Relaxed structures: Fm-3m Cu(100) on P63/mmc CuAlO2(10-10)

10 cells of Cu(100) on 2 of CuAlO2(10-10), with [01-3] along [1-210]; the film is strained by +0.4% and +0.1% in the plane and −0.3% along its normal. The learned potential PET-MAD placed the film on the substrate, for up to three pairs of terminations. DFT then relaxed up to 6 Å on each side of the interface, with the rest of the substrate held and the rest of the film rigid, and the same atoms of each slab alone.

The interface (Al32Cu102O64), relaxed in r2SCAN+rVV10:
198
Lattice="5.667 0 0 0 11.297 0 0 0 44.8" pbc="T T F"
O 0 0.961 6.833
O 2.833 0.961 6.833
Cu 0 2.819 6.804
Cu 2.834 2.819 6.804
O 2.831 4.678 6.834
O 5.665 4.678 6.834
Al 1.416 0.203 7.651
Al 4.25 0.203 7.651
Al 1.415 5.437 7.65
Al 4.249 5.437 7.65
O 2.831 6.596 8.36
O 5.665 6.596 8.36
O 2.833 10.343 8.363
O 5.666 10.343 8.363
Cu 2.831 8.469 8.461
Cu 5.665 8.469 8.461
O 1.417 0.965 9.339
O 4.251 0.965 9.339
Cu 1.416 2.822 9.336
Cu 4.249 2.822 9.336
O 1.416 4.679 9.339
O 4.249 4.679 9.339
Al 2.833 5.67 10.097
Al 5.666 5.67 10.097
Al 0 11.273 10.098
Al 2.833 11.273 10.098
O 1.416 6.624 10.91
O 4.25 6.624 10.91
Cu 1.418 8.472 10.902
Cu 4.251 8.472 10.902
O 1.417 10.319 10.911
O 4.251 10.319 10.911
O 0 0.956 11.743
O 2.834 0.956 11.743
Cu 0.001 2.824 11.739
Cu 2.834 2.824 11.739
O 2.833 4.691 11.742
O 5.666 4.691 11.742
Al 1.417 0 12.559
Al 4.25 0 12.559
Al 1.417 5.649 12.559
Al 4.25 5.649 12.559
O 0 6.611 13.377
O 2.834 6.611 13.377
Cu 0 8.473 13.377
Cu 2.834 8.473 13.377
O 0 10.334 13.377
O 2.834 10.334 13.377
O 1.417 0.963 14.195
O 4.25 0.963 14.195
Cu 1.417 2.824 14.195
Cu 4.25 2.824 14.195
O 1.417 4.686 14.195
O 4.25 4.686 14.195
Al 0 0 15.013
Al 2.834 0 15.013
Al 0 5.649 15.013
Al 2.834 5.649 15.013
O 1.417 6.611 15.831
O 4.25 6.611 15.831
Cu 1.417 8.473 15.831
Cu 4.25 8.473 15.831
O 1.417 10.334 15.831
O 4.25 10.334 15.831
O 0 0.963 16.649
O 2.834 0.963 16.649
Cu 0 2.824 16.649
Cu 2.834 2.824 16.649
O 0 4.686 16.649
O 2.834 4.686 16.649
Al 1.417 0 17.467
Al 4.25 0 17.467
Al 1.417 5.649 17.467
Al 4.25 5.649 17.467
O 0 6.611 18.285
O 2.834 6.611 18.285
Cu 0 8.473 18.285
Cu 2.834 8.473 18.285
O 0 10.334 18.285
O 2.834 10.334 18.285
O 1.417 0.963 19.103
O 4.25 0.963 19.103
Cu 1.417 2.824 19.103
Cu 4.25 2.824 19.103
O 1.417 4.686 19.103
O 4.25 4.686 19.103
Al 0 0 19.921
Al 2.834 0 19.921
Al 0 5.649 19.921
Al 2.834 5.649 19.921
O 1.421 6.609 20.739
O 4.255 6.609 20.739
Cu 1.416 8.471 20.74
Cu 4.25 8.471 20.739
O 1.413 10.333 20.737
O 4.245 10.334 20.737
O 2.823 0.968 21.566
O 5.658 0.968 21.566
Cu 0.001 2.821 21.576
Cu 2.832 2.821 21.576
O 0.009 4.674 21.562
O 2.842 4.674 21.562
Al 1.404 0.008 22.374
Al 4.234 0.011 22.375
Al 1.428 5.63 22.373
Al 4.265 5.628 22.373
O 0.016 6.601 23.171
O 2.852 6.605 23.158
Cu 2.835 8.468 23.174
Cu 5.663 8.463 23.174
O 2.815 10.331 23.168
O 5.647 10.327 23.156
O 1.392 0.956 24.07
O 4.228 0.958 24.069
Cu 1.416 2.815 24.1
Cu 4.249 2.815 24.111
O 1.439 4.673 24.066
O 4.27 4.672 24.062
Al 0.031 5.714 24.826
Al 2.863 5.72 24.799
Al 2.799 11.208 24.828
Al 5.635 11.204 24.802
O 1.462 6.582 25.576
O 4.279 6.568 25.599
Cu 4.247 8.459 25.604
O 1.367 10.339 25.58
O 4.218 10.348 25.592
Cu 1.413 8.459 25.752
Cu 5.349 2.216 27.411
Cu 3.103 3.327 27.406
Cu 1.944 1.16 27.51
Cu 0.84 4.381 27.503
Cu 4.268 5.544 27.497
Cu 4.188 11.294 27.504
Cu 1.919 6.689 27.614
Cu 0.868 10.146 27.624
Cu 5.371 7.902 27.748
Cu 3.085 8.937 27.753
Cu 3.661 1.656 29.24
Cu 4.79 3.885 29.239
Cu 0.241 0.557 29.269
Cu 1.392 2.771 29.276
Cu 2.544 4.983 29.263
Cu 0.261 6.1 29.329
Cu 2.527 10.736 29.334
Cu 3.654 7.218 29.351
Cu 1.393 8.415 29.386
Cu 4.801 9.615 29.353
Cu 1.948 1.099 31.078
Cu 5.35 2.219 31.057
Cu 3.1 3.321 31.056
Cu 0.837 4.439 31.077
Cu 4.231 5.559 31.091
Cu 1.959 6.694 31.093
Cu 5.353 7.843 31.09
Cu 3.1 8.989 31.09
Cu 0.827 10.139 31.093
Cu 4.222 11.275 31.092
Cu 0.259 0.509 32.857
Cu 3.659 1.639 32.857
Cu 1.393 2.769 32.857
Cu 4.793 3.898 32.857
Cu 2.526 5.028 32.857
Cu 0.259 6.158 32.857
Cu 3.659 7.287 32.857
Cu 1.393 8.417 32.857
Cu 4.793 9.547 32.857
Cu 2.526 10.677 32.857
Cu 1.959 1.075 34.604
Cu 5.359 2.204 34.604
Cu 3.093 3.334 34.604
Cu 0.826 4.464 34.604
Cu 4.226 5.593 34.604
Cu 1.959 6.723 34.604
Cu 5.359 7.853 34.604
Cu 3.093 8.982 34.604
Cu 0.826 10.112 34.604
Cu 4.226 11.242 34.604
Cu 0.257 0.507 36.376
Cu 3.657 1.637 36.376
Cu 1.39 2.767 36.376
Cu 4.791 3.896 36.376
Cu 2.524 5.026 36.376
Cu 0.257 6.156 36.376
Cu 3.657 7.285 36.376
Cu 1.39 8.415 36.376
Cu 4.791 9.545 36.376
Cu 2.524 10.675 36.376
Cu 1.957 1.071 38.088
Cu 5.358 2.201 38.088
Cu 3.091 3.331 38.088
Cu 0.824 4.46 38.088
Cu 4.224 5.59 38.088
Cu 1.957 6.72 38.088
Cu 5.358 7.849 38.088
Cu 3.091 8.979 38.088
Cu 0.824 10.109 38.088
Cu 4.224 11.239 38.088

The strained slab of Fm-3m Cu(100) alone (Cu70), relaxed in r2SCAN+rVV10:
70
Lattice="5.667 0 0 0 11.297 0 0 0 24" pbc="T T F"
Cu 1.957 1.054 6.738
Cu 5.357 2.184 6.738
Cu 3.09 3.314 6.737
Cu 0.822 4.444 6.738
Cu 4.223 5.574 6.738
Cu 1.956 6.704 6.739
Cu 5.357 7.833 6.739
Cu 3.089 8.962 6.738
Cu 0.823 10.092 6.738
Cu 4.224 11.221 6.738
Cu 0.257 0.49 8.458
Cu 3.657 1.619 8.458
Cu 1.39 2.749 8.458
Cu 4.79 3.879 8.458
Cu 2.523 5.008 8.458
Cu 0.256 6.138 8.459
Cu 3.656 7.268 8.459
Cu 1.389 8.398 8.459
Cu 4.79 9.528 8.459
Cu 2.523 10.657 8.459
Cu 1.957 1.055 10.232
Cu 5.357 2.185 10.232
Cu 3.09 3.314 10.232
Cu 0.823 4.444 10.232
Cu 4.223 5.574 10.232
Cu 1.957 6.703 10.232
Cu 5.357 7.833 10.232
Cu 3.09 8.963 10.232
Cu 0.823 10.093 10.232
Cu 4.223 11.223 10.232
Cu 0.257 0.491 12.002
Cu 3.657 1.62 12.002
Cu 1.39 2.75 12.002
Cu 4.79 3.88 12.002
Cu 2.524 5.009 12.002
Cu 0.257 6.139 12.002
Cu 3.657 7.269 12.002
Cu 1.39 8.399 12.002
Cu 4.79 9.528 12.002
Cu 2.524 10.658 12.002
Cu 1.957 1.056 13.749
Cu 5.357 2.186 13.749
Cu 3.09 3.315 13.749
Cu 0.823 4.445 13.749
Cu 4.224 5.575 13.749
Cu 1.957 6.704 13.749
Cu 5.357 7.834 13.749
Cu 3.09 8.964 13.749
Cu 0.823 10.094 13.749
Cu 4.224 11.223 13.749
Cu 0.255 0.489 15.521
Cu 3.655 1.618 15.521
Cu 1.388 2.748 15.521
Cu 4.788 3.878 15.521
Cu 2.521 5.008 15.521
Cu 0.255 6.137 15.521
Cu 3.655 7.267 15.521
Cu 1.388 8.397 15.521
Cu 4.788 9.526 15.521
Cu 2.521 10.656 15.521
Cu 1.955 1.053 17.232
Cu 5.355 2.182 17.232
Cu 3.088 3.312 17.232
Cu 0.822 4.442 17.232
Cu 4.222 5.571 17.232
Cu 1.955 6.701 17.232
Cu 5.355 7.831 17.232
Cu 3.088 8.96 17.232
Cu 0.822 10.09 17.232
Cu 4.222 11.22 17.232
